Relaxed crystal structures

NiTe (R-3m), relaxed in r2SCAN+rVV10:
{"group": "R-3m", "cell": {"a": 3.795, "c": 18.987}, "sites": [["Ni", "6c", 0, 0, 0.1382], ["Te", "6c", 0, 0, 0.4102]]}

Pt2TeSe (R3m), relaxed in r2SCAN+rVV10:
{"group": "R3m", "cell": {"a": 3.848, "c": 19.865}, "sites": [["Pt", "3a", 0, 0, 0.1347], ["Pt", "3a", 0, 0, 0.8788], ["Te", "3a", 0, 0, 0.4017], ["Se", "3a", 0, 0, 0.5992]]}

PtTe (R3m), relaxed in r2SCAN+rVV10:
{"group": "R3m", "cell": {"a": 11.021, "c": 3.809}, "sites": [["Pt", "9b", 0.9137, 0.0863, 0.485], ["Te", "9b", 0.1137, 0.8863, -0.0008]]}

PdTe (R3m), relaxed in r2SCAN+rVV10:
{"group": "R3m", "cell": {"a": 11.127, "c": 3.754}, "sites": [["Pd", "9b", 0.9151, 0.0849, 0.485], ["Te", "9b", 0.1135, 0.8865, -0.0039]]}
